Relaxed structures: Fm-3m NiSi2(111) on P4/nmm InBi(001)

9 cells of NiSi2(111) on 5 of InBi(001), with [1-21] along [110]; the film is strained by +4.6% and +0.6% in the plane and −1.4% along its normal. The learned potential PET-MAD placed the film on the substrate, for up to three pairs of terminations. DFT then relaxed up to 6 Å on each side of the interface, with the rest of the substrate held and the rest of the film rigid, and the same atoms of each slab alone.

The interface (30 Bi, 30 In, 36 Ni and 72 Si atoms), relaxed in r2SCAN+rVV10:
168
Lattice="4.8673 4.8673 0 -14.602 9.7347 0 0 0 40.32" pbc="T T F"
Bi 0.013 2.441 6.848
Bi -9.722 7.308 6.848
Bi -4.854 7.308 6.848
Bi 0.013 7.308 6.848
Bi -9.721 12.176 6.848
In 0.003 0.005 8.637
In -2.421 2.437 8.634
In -4.865 4.872 8.637
In 0.003 4.872 8.637
In -7.288 7.305 8.634
In -2.421 7.305 8.634
In -9.732 9.74 8.637
In -4.865 9.74 8.637
In -12.155 12.172 8.634
In -7.288 12.172 8.634
Bi -7.302 4.871 10.52
Bi -2.435 4.871 10.52
Bi 2.433 4.871 10.52
Bi -12.169 9.739 10.52
Bi -7.302 9.739 10.52
Bi 0 2.434 11.844
Bi -9.735 7.301 11.844
Bi -4.867 7.301 11.844
Bi 0 7.301 11.844
Bi -9.735 12.168 11.844
In 0 0 13.741
In -2.434 2.434 13.741
In 2.434 2.434 13.741
In -4.867 4.867 13.741
In 0 4.867 13.741
In -7.301 7.301 13.741
In -2.434 7.301 13.741
In -9.735 9.735 13.741
In -4.867 9.735 13.741
In -7.301 12.168 13.741
Bi -7.301 4.867 15.638
Bi -2.434 4.867 15.638
Bi 2.434 4.867 15.638
Bi -12.168 9.735 15.638
Bi -7.301 9.735 15.638
Bi 0.116 2.368 16.939
Bi -9.566 7.366 16.922
Bi 0.082 7.466 16.918
Bi -9.792 12.317 16.923
Bi -4.894 7.328 17
In -0.251 4.878 18.615
In -7.295 11.908 18.609
In -2.411 7.064 18.746
In -9.925 9.769 18.737
In -2.406 2.284 18.787
In -5.091 9.768 18.811
In -4.92 4.874 18.934
In 4.733 4.853 18.932
In -12.174 12.006 18.91
In -7.315 7.245 18.966
Bi 2.175 4.758 20.649
Bi -2.589 9.548 20.561
Bi -12.263 9.449 20.697
Bi -2.48 4.666 20.88
Bi -7.548 9.696 20.863
Si -4.073 2.832 22.953
Si -0.255 3.893 22.978
Si 3.547 4.995 23.04
Si -2.974 6.637 22.999
Si -9.452 8.207 22.95
Si -5.644 9.314 23.002
Si -12.161 10.972 23.029
Si -8.401 12.036 22.965
Si -6.75 5.539 23.061
Ni 0.278 1.744 23.735
Ni 1.337 5.54 23.739
Ni -5.135 7.151 23.724
Ni -1.351 8.223 23.75
Ni -11.614 8.757 23.737
Ni -10.546 12.564 23.739
Ni -2.433 4.439 23.785
Ni -8.927 6.064 23.75
Ni -7.85 9.858 23.77
Si -1.92 2.266 24.365
Si 1.878 3.38 24.391
Si -4.602 4.958 24.374
Si -0.838 6.041 24.382
Si -7.327 7.69 24.374
Si -3.513 8.768 24.402
Si -13.775 9.295 24.387
Si -10.024 10.366 24.362
Si -6.247 11.45 24.375
Si 0.255 1.724 25.996
Si -2.442 4.43 26.029
Si 1.333 5.514 26.001
Si -8.942 6.051 26.006
Si -5.152 7.131 25.991
Si -1.364 8.208 26.006
Si -11.635 8.75 25.998
Si -7.853 9.842 26.02
Si -10.559 12.537 25.998
Ni -1.918 2.249 26.739
Ni 1.868 3.34 26.747
Ni -4.623 4.958 26.741
Ni -7.325 7.661 26.74
Ni -13.81 9.284 26.744
Ni -10.033 10.364 26.738
Ni -6.244 11.446 26.747
Ni -0.836 6.039 26.752
Ni -3.537 8.744 26.754
Si -4.098 2.777 27.475
Si -0.314 3.857 27.476
Si 3.477 4.942 27.473
Si -6.801 5.484 27.474
Si -3.018 6.563 27.476
Si -9.508 8.186 27.475
Si -5.721 9.268 27.475
Si -12.209 10.893 27.472
Si -8.427 11.97 27.475
Si -1.939 2.228 29.071
Si 1.847 3.31 29.071
Si -4.643 4.932 29.071
Si -0.857 6.014 29.071
Si -7.347 7.637 29.071
Si -3.561 8.718 29.071
Si -13.837 9.259 29.071
Si -10.051 10.341 29.071
Si -6.266 11.422 29.071
Ni -4.122 2.751 29.783
Ni -0.336 3.832 29.783
Ni 3.449 4.914 29.783
Ni -6.826 5.455 29.783
Ni -3.04 6.537 29.783
Ni -9.53 8.159 29.783
Ni -5.744 9.241 29.783
Ni -12.234 10.863 29.783
Ni -8.448 11.945 29.783
Si 0.19 1.655 30.535
Si -2.514 4.359 30.535
Si 1.271 5.441 30.535
Si -5.219 7.063 30.535
Si -1.433 8.145 30.535
Si -11.708 8.686 30.535
Si -7.923 9.767 30.535
Si -4.137 10.849 30.535
Si -10.627 12.472 30.535
Si -4.105 2.771 32.142
Si -0.319 3.853 32.142
Si 3.467 4.934 32.142
Si -6.809 5.475 32.142
Si -3.023 6.557 32.142
Si -9.513 8.179 32.142
Si -5.727 9.261 32.142
Si -12.217 10.884 32.142
Si -8.431 11.965 32.142
Ni 0.204 1.673 32.817
Ni -2.5 4.377 32.817
Ni 1.286 5.459 32.817
Ni -8.989 6 32.817
Ni -5.204 7.081 32.817
Ni -1.418 8.163 32.817
Ni -11.694 8.704 32.817
Ni -7.908 9.785 32.817
Ni -10.612 12.489 32.817
Si -1.976 2.198 33.545
Si 1.809 3.279 33.545
Si -4.68 4.902 33.545
Si -0.895 5.983 33.545
Si -7.384 7.606 33.545
Si -3.599 8.687 33.545
Si -10.089 10.31 33.545
Si -6.303 11.392 33.545
Si -9.007 14.096 33.545

The strained slab of Fm-3m NiSi2(111) alone (36 Ni and 72 Si atoms), relaxed in r2SCAN+rVV10:
108
Lattice="4.8673 4.8673 0 -14.602 9.7347 0 0 0 24" pbc="T T F"
Si -4 2.87 6.76
Si -0.214 3.952 6.76
Si 3.571 5.034 6.76
Si -6.704 5.574 6.76
Si -2.918 6.656 6.76
Si -9.408 8.279 6.76
Si -5.622 9.36 6.76
Si -12.112 10.983 6.76
Si -8.326 12.064 6.76
Ni 0.319 1.781 7.449
Ni -2.385 4.485 7.449
Ni 1.401 5.566 7.449
Ni -8.875 6.107 7.449
Ni -5.089 7.189 7.449
Ni -1.304 8.271 7.449
Ni -11.579 8.811 7.449
Ni -7.793 9.893 7.449
Ni -10.497 12.597 7.449
Si -1.86 2.306 8.11
Si 1.925 3.387 8.11
Si -4.564 5.01 8.11
Si -0.779 6.091 8.11
Si -7.268 7.714 8.11
Si -3.483 8.795 8.11
Si -13.758 9.336 8.11
Si -9.973 10.418 8.11
Si -6.187 11.499 8.11
Si 0.316 1.776 9.724
Si -2.388 4.48 9.724
Si 1.398 5.562 9.724
Si -8.878 6.103 9.724
Si -5.092 7.184 9.724
Si -1.306 8.266 9.724
Si -11.582 8.807 9.724
Si -7.796 9.888 9.724
Si -10.5 12.592 9.724
Ni -1.859 2.306 10.465
Ni 1.927 3.387 10.465
Ni -4.562 5.01 10.465
Ni -0.777 6.091 10.465
Ni -7.267 7.714 10.465
Ni -3.481 8.795 10.465
Ni -13.756 9.336 10.465
Ni -9.971 10.418 10.465
Ni -6.185 11.499 10.465
Si -4.04 2.829 11.209
Si -0.254 3.911 11.209
Si 3.531 4.993 11.209
Si -6.744 5.534 11.209
Si -2.958 6.615 11.209
Si -9.448 8.238 11.209
Si -5.662 9.319 11.209
Si -12.152 10.942 11.209
Si -8.367 12.023 11.209
Si -1.872 2.288 12.799
Si 1.913 3.369 12.799
Si -4.576 4.992 12.799
Si -0.791 6.073 12.799
Si -7.28 7.696 12.799
Si -3.495 8.777 12.799
Si -13.77 9.318 12.799
Si -9.985 10.4 12.799
Si -6.199 11.482 12.799
Ni -4.055 2.81 13.51
Ni -0.27 3.892 13.51
Ni 3.516 4.973 13.51
Ni -6.759 5.514 13.51
Ni -2.974 6.596 13.51
Ni -9.463 8.218 13.51
Ni -5.678 9.3 13.51
Ni -12.168 10.922 13.51
Ni -8.382 12.004 13.51
Si 0.256 1.715 14.263
Si -2.448 4.419 14.263
Si 1.338 5.5 14.263
Si -8.938 6.041 14.263
Si -5.152 7.123 14.263
Si -1.366 8.204 14.263
Si -11.642 8.745 14.263
Si -7.856 9.827 14.263
Si -10.56 12.531 14.263
Si -4.038 2.831 15.87
Si -0.252 3.912 15.87
Si 3.533 4.994 15.87
Si -6.742 5.535 15.87
Si -2.956 6.616 15.87
Si -9.446 8.239 15.87
Si -5.66 9.32 15.87
Si -12.15 10.943 15.87
Si -8.364 12.024 15.87
Ni 0.271 1.732 16.545
Ni -2.433 4.436 16.545
Ni 1.353 5.518 16.545
Ni -8.923 6.059 16.545
Ni -5.137 7.141 16.545
Ni -1.351 8.222 16.545
Ni -11.627 8.763 16.545
Ni -7.841 9.845 16.545
Ni -10.545 12.549 16.545
Si -1.91 2.257 17.273
Si 1.876 3.339 17.273
Si -4.614 4.961 17.273
Si -0.828 6.043 17.273
Si -7.318 7.665 17.273
Si -3.532 8.747 17.273
Si -13.808 9.288 17.273
Si -10.022 10.369 17.273
Si -6.236 11.451 17.273
